Relaxed point defects in SbNaLi2 (Fm-3m)

Each is one defect in a periodic cell, named by the atoms that it adds and removes. Nearby atoms may have rearranged, and its site needn't be the most stable one. Unless it was free, the lattice is the bulk crystal's, which may come from another functional.

Li in place of one Sb atom (Li25Na12Sb11, charge -2, atomic moments summing to 0.5 μB), relaxed in r2SCAN:
48
Lattice="0 6.8088 -6.8088 0 -6.8088 -6.8088 -10.2132 0 -3.4044" pbc="T T T"
Na -10.209 -0.002 -13.689
Sb -6.76 0.003 -13.564
Na -3.397 0.024 -13.619
Li -8.536 -1.722 -11.906
Li -5.081 -1.686 -11.901
Li -1.748 -1.676 -11.943
Li -8.52 1.712 -11.916
Li -5.081 1.687 -11.882
Li -1.742 1.694 -11.928
Sb -6.783 -3.368 -10.22
Na -3.408 -3.398 -10.225
Na -6.804 0 -10.207
Sb -3.385 -0.002 -10.165
Sb -6.761 3.346 -10.212
Na -3.411 3.397 -10.208
Sb -0.01 3.398 -10.216
Na -10.207 3.478 -10.201
Li -8.474 -5.133 -8.536
Li -5.111 -5.103 -8.525
Li -1.779 -5.128 -8.503
Li -8.539 -1.728 -8.523
Li -5.13 -1.675 -8.51
Li -1.678 -1.707 -8.524
Li -8.549 1.691 -8.5
Li -5.096 1.66 -8.515
Li -1.692 1.711 -8.503
Li -8.453 5.113 -8.526
Li -5.12 5.093 -8.507
Li -1.753 5.121 -8.484
Sb -6.846 -0.014 -6.861
Na -0.019 -3.506 -6.825
Na -6.815 -3.415 -6.816
Sb -3.467 -3.36 -6.816
Na -3.419 -0.02 -6.817
Sb -0.009 -0.009 -6.809
Na -6.812 3.384 -6.81
Sb -3.442 3.358 -6.806
Li -0.008 6.802 -6.811
Li -8.49 -1.711 -5.097
Li -5.149 -1.699 -5.141
Li -1.709 -1.728 -5.111
Li -8.479 1.668 -5.093
Li -5.146 1.674 -5.128
Li -1.694 1.705 -5.12
Sb -3.47 -0.014 -3.463
Na -6.84 -0.03 -3.41
Sb -0.011 3.396 -3.407
Na -0.018 -0.015 -3.333

Li in place of one Sb atom (Li25Na12Sb11, charge -4), relaxed in r2SCAN:
48
Lattice="0 6.8088 -6.8088 0 -6.8088 -6.8088 -10.2132 0 -3.4044" pbc="T T T"
Na -3.339 -0.015 -13.595
Sb -6.729 0.028 -13.527
Li -8.557 -1.728 -11.887
Li -5.048 -1.688 -11.875
Li -1.66 -1.626 -11.947
Li -5.037 1.697 -11.86
Li -1.644 1.653 -11.9
Li -8.529 1.75 -11.889
Na -0.005 0.018 -10.269
Na -3.356 -3.41 -10.223
Sb -6.732 -3.34 -10.23
Na -6.773 0.004 -10.205
Sb -6.753 3.365 -10.203
Na -3.395 3.421 -10.196
Sb -0.012 3.396 -10.217
Sb -3.384 0.005 -10.112
Li -8.556 -5.155 -8.553
Li -8.538 -1.774 -8.552
Li -1.67 -5.221 -8.5
Li -5.093 -5.121 -8.527
Li -5.118 -1.691 -8.52
Li -1.668 -1.714 -8.504
Li -8.556 1.707 -8.517
Li -5.11 1.681 -8.505
Li -1.696 1.751 -8.48
Li -5.139 5.11 -8.505
Li -1.66 5.148 -8.468
Li -8.564 5.195 -8.539
Sb -6.847 -0.019 -6.915
Na -0.007 -3.564 -6.846
Na -6.828 -3.427 -6.819
Sb -3.478 -3.379 -6.824
Na -3.459 -0.017 -6.817
Sb -0.009 -0.005 -6.809
Sb -3.496 3.327 -6.791
Na -6.861 3.406 -6.797
Na -0.012 3.522 -6.78
Li -0.007 6.802 -6.813
Li -5.187 -1.71 -5.159
Li -1.698 -1.767 -5.143
Li -8.599 -1.673 -5.124
Li -8.565 1.61 -5.096
Li -5.18 1.678 -5.144
Li -1.677 1.712 -5.13
Sb -3.497 -0.039 -3.5
Na -6.894 -0.005 -3.439
Na -0.003 -0.035 -3.364
Sb -0.008 3.4 -3.408

Li in place of one Sb atom (Li25Na12Sb11, charge -1, atomic moments summing to 0.2 μB), relaxed in r2SCAN:
48
Lattice="0 6.8088 -6.8088 0 -6.8088 -6.8088 -10.2132 0 -3.4044" pbc="T T T"
Sb -6.78 -0.007 -13.588
Na -3.389 0.007 -13.613
Li -8.53 -1.713 -11.91
Li -5.091 -1.689 -11.902
Li -1.757 -1.709 -11.901
Li -8.514 1.712 -11.919
Li -5.095 1.683 -11.897
Li -1.751 1.711 -11.88
Na -0.003 0.003 -10.253
Sb -6.778 -3.383 -10.22
Na -3.429 -3.41 -10.219
Na -6.81 0 -10.209
Sb -3.402 0.009 -10.185
Sb -6.784 3.369 -10.213
Na -3.451 3.4 -10.204
Sb -0.011 3.397 -10.216
Li -8.463 -5.102 -8.493
Li -5.106 -5.117 -8.521
Li -1.766 -5.119 -8.545
Li -8.521 -1.725 -8.519
Li -5.116 -1.682 -8.525
Li -1.687 -1.711 -8.52
Li -8.539 1.696 -8.507
Li -5.111 1.667 -8.5
Li -1.71 1.709 -8.509
Li -8.465 5.101 -8.483
Li -5.127 5.104 -8.505
Li -1.763 5.092 -8.53
Na -0.008 -3.485 -6.822
Na -6.776 -3.408 -6.817
Sb -3.441 -3.383 -6.813
Sb -6.825 -0.026 -6.841
Na -3.411 -0.021 -6.816
Sb -0.009 -0.007 -6.811
Na -6.803 3.392 -6.803
Sb -3.448 3.37 -6.805
Na -0.001 3.459 -6.81
Li -0.008 6.801 -6.811
Li -8.481 -1.725 -5.147
Li -5.132 -1.695 -5.127
Li -1.712 -1.727 -5.109
Li -8.472 1.695 -5.13
Li -5.137 1.674 -5.124
Li -1.701 1.699 -5.117
Na -6.847 -0.021 -3.414
Sb -3.452 -0.007 -3.438
Na -0.008 -0.013 -3.374
Sb -0.011 3.397 -3.408

Li in place of one Sb atom (Li25Na12Sb11, charge -3, atomic moments summing to 0.3 μB), relaxed in r2SCAN:
48
Lattice="0 6.8088 -6.8088 0 -6.8088 -6.8088 -10.2132 0 -3.4044" pbc="T T T"
Sb -6.758 0.014 -13.56
Na -3.396 -0.005 -13.601
Li -1.719 -1.692 -12.006
Li -1.701 1.701 -11.974
Li -8.544 -1.723 -11.898
Li -5.071 -1.69 -11.886
Li -8.53 1.725 -11.906
Li -5.068 1.695 -11.868
Na 0.001 0.002 -10.321
Na -3.389 -3.405 -10.238
Sb -6.733 -3.332 -10.22
Na -6.797 -0.005 -10.2
Sb -3.376 -0.006 -10.162
Sb -6.743 3.349 -10.213
Na -3.395 3.41 -10.199
Sb -0.011 3.397 -10.215
Li -8.499 -5.114 -8.61
Li -8.494 5.116 -8.583
Li -5.097 -5.1 -8.524
Li -8.541 -1.741 -8.524
Li -5.12 -1.685 -8.51
Li -1.674 -1.716 -8.521
Li -8.554 1.7 -8.505
Li -5.108 1.67 -8.518
Li -1.687 1.724 -8.502
Li -5.131 5.089 -8.505
Li -1.735 -5.13 -8.448
Li -1.724 5.101 -8.411
Sb -6.851 -0.007 -6.864
Na -0.002 -3.495 -6.828
Na -6.83 -3.423 -6.82
Sb -3.485 -3.363 -6.816
Na -3.437 -0.016 -6.821
Sb -0.01 -0.007 -6.81
Sb -3.494 3.317 -6.808
Na -6.848 3.395 -6.8
Na -0.007 3.474 -6.787
Li -0.007 6.802 -6.812
Li -5.158 -1.709 -5.155
Li -8.53 -1.717 -5.051
Li -1.698 -1.741 -5.123
Li -5.16 1.679 -5.144
Li -1.686 1.707 -5.128
Li -8.508 1.679 -5.027
Sb -3.469 -0.025 -3.469
Na -6.835 -0.009 -3.425
Sb -0.01 3.396 -3.406
Na -0.011 -0.023 -3.306

Sb in place of one Na atom (Li46Na22Sb24, charge +2), relaxed in r2SCAN:
92
Lattice="-6.8088 10.2132 -3.4044 -10.2132 -6.8088 3.4044 6.8088 3.4044 10.2132" pbc="T T T"
Li -8.511 8.5 -1.707
Li -5.145 8.496 -1.735
Na -13.598 3.378 -0.03
Sb -10.204 3.409 -0.001
Na -6.813 3.402 0.006
Sb -3.389 3.394 0.001
Na -10.179 6.809 -0.015
Sb -6.806 6.809 0.007
Na -3.406 6.775 -0.01
Li -11.906 -1.695 1.698
Li -8.522 -1.665 1.69
Li -5.076 -1.678 1.702
Li -11.872 1.699 1.669
Li -8.503 1.707 1.698
Li -5.105 1.712 1.695
Li -1.704 1.669 1.672
Li -11.892 5.104 1.693
Li -8.498 5.089 1.686
Li -5.106 5.099 1.7
Li -1.698 5.135 1.67
Li -8.506 8.519 1.692
Li -5.123 8.499 1.722
Na -10.235 -3.399 3.373
Sb -6.826 -3.397 3.441
Sb -10.215 0.016 3.398
Na -6.793 0.035 3.382
Sb -3.402 0.012 3.414
Na -0.024 -0.039 3.398
Sb -13.627 3.444 3.363
Na -10.182 3.39 3.4
Sb -6.817 3.406 3.422
Na -3.438 3.407 3.4
Sb 0.063 3.401 3.405
Sb -10.228 6.811 3.409
Na -6.778 6.799 3.41
Sb -3.382 6.803 3.392
Na -0.03 6.841 3.418
Na -3.385 10.179 3.435
Li -8.549 -5.154 5.045
Li -5.086 -1.7 5.12
Li -8.544 -1.65 5.07
Li -11.893 1.701 5.123
Li -8.527 1.709 5.092
Li -5.08 1.712 5.095
Li -1.697 1.672 5.137
Li -11.886 5.101 5.106
Li -8.505 5.09 5.131
Li -5.096 5.113 5.113
Li -1.706 5.135 5.143
Li -5.095 8.498 5.121
Li -1.701 8.509 5.123
Li -1.682 11.878 5.12
Li 1.664 1.644 5.155
Li 1.668 5.159 5.166
Sb -6.895 -3.411 6.82
Na -3.375 0.017 6.818
Sb 0.004 -0.023 6.816
Sb -10.212 3.399 6.812
Na -6.802 3.443 6.816
Sb -3.391 3.399 6.805
Na -0.027 3.403 6.849
Sb 3.412 3.401 6.776
Na -10.185 6.803 6.829
Sb -6.805 6.818 6.813
Na -3.395 6.811 6.813
Sb -0.001 6.814 6.829
Sb -3.394 10.209 6.817
Na -0.007 10.205 6.817
Sb -0.019 13.604 6.791
Sb -6.812 -0.036 6.855
Li -5.079 -1.702 8.525
Li -1.691 -1.69 8.535
Li -8.545 1.711 8.547
Li -5.057 1.714 8.541
Li -1.699 1.705 8.525
Li 1.681 1.673 8.517
Li -8.509 5.103 8.513
Li -5.088 5.11 8.509
Li -1.706 5.112 8.522
Li 1.676 5.122 8.528
Li -5.07 8.499 8.502
Li -1.692 8.509 8.517
Li 1.698 8.51 8.517
Na -6.795 0.027 10.241
Sb -3.381 0.002 10.221
Na 0.001 -0.006 10.189
Sb -6.802 3.406 10.212
Na -3.387 3.414 10.211
Sb 0.001 3.407 10.216
Na 3.411 3.405 10.238
Li -5.08 -1.678 11.913
Li -1.718 -1.73 11.915

One Sb vacancy (Li46Na23Sb22, charge +2, atomic moments summing to 0.2 μB), relaxed in r2SCAN:
91
Lattice="-6.8088 10.2132 -3.4044 -10.2132 -6.8088 3.4044 6.8088 3.4044 10.2132" pbc="T T T"
Li -8.641 8.37 -1.573
Li -4.98 8.369 -1.567
Na -13.58 3.404 -0.001
Sb -10.214 3.415 -0.016
Na -6.82 3.405 -0.015
Sb -3.364 3.391 -0.008
Na -10.304 6.756 0.038
Sb -6.806 6.828 -0.043
Na -3.309 6.769 0.046
Li -11.902 -1.682 1.683
Li -8.501 -1.665 1.685
Li -5.124 -1.682 1.684
Li -11.893 1.714 1.691
Li -8.509 1.72 1.688
Li -5.115 1.724 1.69
Li -11.916 5.078 1.711
Li -8.525 5.109 1.682
Li -5.108 5.123 1.692
Li -1.686 5.112 1.736
Li -8.526 8.496 1.698
Li -5.12 8.473 1.684
Li -1.831 1.851 1.84
Sb -6.84 -3.424 3.396
Na -10.204 -3.32 3.401
Sb -10.216 0.03 3.411
Na -6.818 0.03 3.385
Sb -3.375 -0.002 3.359
Sb -13.654 3.412 3.377
Na -10.199 3.407 3.388
Sb -6.804 3.427 3.386
Sb 0.008 3.385 3.386
Sb -10.216 6.813 3.384
Na -6.828 6.811 3.395
Sb -3.417 6.819 3.407
Na -3.51 10.168 3.359
Na 0 0.004 3.474
Na -3.468 3.48 3.459
Li -1.831 11.774 4.96
Li -8.489 -1.679 5.115
Li -5.101 -1.674 5.102
Li -11.916 1.717 5.124
Li -8.504 1.709 5.085
Li -5.084 1.698 5.077
Li -1.71 1.727 5.116
Li 1.704 1.733 5.102
Li -11.917 5.086 5.102
Li -8.503 5.101 5.079
Li -5.126 5.136 5.113
Li -1.703 5.127 5.113
Li 1.717 5.118 5.088
Li -5.126 8.504 5.099
Li -1.716 8.507 5.085
Li -8.384 -4.955 5.244
Na -6.742 3.352 6.733
Na -10.213 6.809 6.731
Na -6.708 -3.351 6.847
Na -10.204 0.012 6.806
Sb -6.791 0.013 6.792
Na -3.388 0.012 6.8
Sb -0.002 0.008 6.809
Sb -10.214 3.442 6.819
Sb -3.408 3.412 6.802
Na -0.005 3.428 6.809
Sb 3.447 3.411 6.825
Sb -6.845 6.826 6.834
Na -3.396 6.815 6.809
Sb 0.013 6.806 6.789
Na -0.003 10.142 6.807
Sb -3.384 10.247 6.798
Li -8.376 4.969 8.363
Li -5.086 -1.658 8.508
Li -1.7 -1.685 8.487
Li -8.514 1.715 8.472
Li -5.091 1.718 8.492
Li -1.697 1.734 8.493
Li 1.699 1.743 8.489
Li -5.097 5.111 8.499
Li -1.7 5.122 8.499
Li 1.696 5.123 8.501
Li -5.115 8.508 8.493
Li -1.719 8.503 8.517
Li 1.712 8.511 8.518
Na 0.041 0.075 10.137
Sb -3.406 0 10.234
Na -6.866 0.069 10.151
Sb -6.835 3.438 10.208
Na -3.389 3.438 10.203
Sb -0.003 3.421 10.204
Na 3.366 3.417 10.203
Li -5.225 -1.551 11.771
Li -1.578 -1.552 11.773

One Na vacancy (Li46Na22Sb23, charge -1), relaxed in r2SCAN:
91
Lattice="-6.8088 10.2132 -3.4044 -10.2132 -6.8088 3.4044 6.8088 3.4044 10.2132" pbc="T T T"
Li -8.505 8.515 -1.686
Li -5.105 8.513 -1.7
Na -13.616 3.437 0.038
Sb -10.217 3.41 0.006
Na -6.816 3.395 -0.002
Sb -3.405 3.404 0.002
Na -10.246 6.81 0.035
Sb -6.806 6.808 0.001
Na -3.399 6.801 -0.005
Li -11.907 -1.72 1.701
Li -8.516 -1.709 1.7
Li -5.108 -1.706 1.706
Li -11.909 1.7 1.704
Li -8.52 1.698 1.719
Li -5.116 1.688 1.713
Li -1.698 1.697 1.709
Li -8.514 5.106 1.699
Li -5.107 5.102 1.7
Li -1.696 5.103 1.702
Li -8.505 8.521 1.697
Li -5.1 8.516 1.701
Li -12.066 5.256 1.852
Sb -10.2 -6.801 3.414
Na -10.176 -3.409 3.436
Sb -6.808 -3.41 3.353
Sb -10.207 -0.012 3.411
Na -6.817 -0.04 3.436
Sb -3.413 -0.009 3.411
Na 0.033 0.038 3.411
Sb -13.614 3.355 3.408
Na -10.249 3.441 3.404
Sb -6.808 3.403 3.401
Na -3.405 3.396 3.403
Sb -0.047 3.402 3.408
Sb -10.163 6.81 3.401
Na -6.807 6.811 3.401
Sb -3.404 6.808 3.405
Na -3.394 10.252 3.368
Li 1.858 1.856 4.956
Li 1.856 4.959 4.957
Li -12.066 5.265 4.951
Li -11.902 1.694 5.11
Li -8.522 1.71 5.1
Li -5.112 1.696 5.107
Li -1.709 1.692 5.113
Li -8.515 5.109 5.105
Li -5.105 5.109 5.107
Li -1.698 5.108 5.106
Li -5.097 8.525 5.094
Li -1.69 8.516 5.087
Li -1.694 11.922 5.109
Li -8.359 -4.961 5.257
Li -8.357 -1.862 5.26
Li -5.258 -1.853 5.254
Na -10.173 -0.036 6.801
Sb -6.81 0.047 6.804
Na -3.439 -0.036 6.81
Sb 0.009 0.009 6.801
Sb -10.217 3.414 6.8
Na -6.816 3.408 6.814
Sb -3.407 3.406 6.807
Na 0.032 3.404 6.77
Na -10.249 6.81 6.773
Sb -6.804 6.806 6.809
Na -3.396 6.82 6.806
Sb 0.005 6.804 6.8
Sb -3.4 10.214 6.808
Na 0.003 10.214 6.804
Sb 3.407 3.408 6.859
Li -5.258 -1.848 8.361
Li -1.702 -1.698 8.505
Li -8.515 1.701 8.508
Li -5.107 1.702 8.51
Li -1.704 1.698 8.493
Li 1.706 1.706 8.506
Li -8.517 5.127 8.512
Li -5.107 5.117 8.523
Li -1.696 5.104 8.5
Li 1.702 5.105 8.508
Li -5.104 8.511 8.513
Li -1.706 8.515 8.519
Li 1.704 8.5 8.5
Na -6.807 -0.031 10.185
Sb -3.415 -0.006 10.204
Na -0.006 -0.002 10.208
Sb -6.809 3.405 10.214
Na -3.396 3.403 10.215
Sb 0 3.404 10.212
Na 3.413 3.406 10.224
Li -5.094 -1.697 11.922
Li -1.712 -1.71 11.908
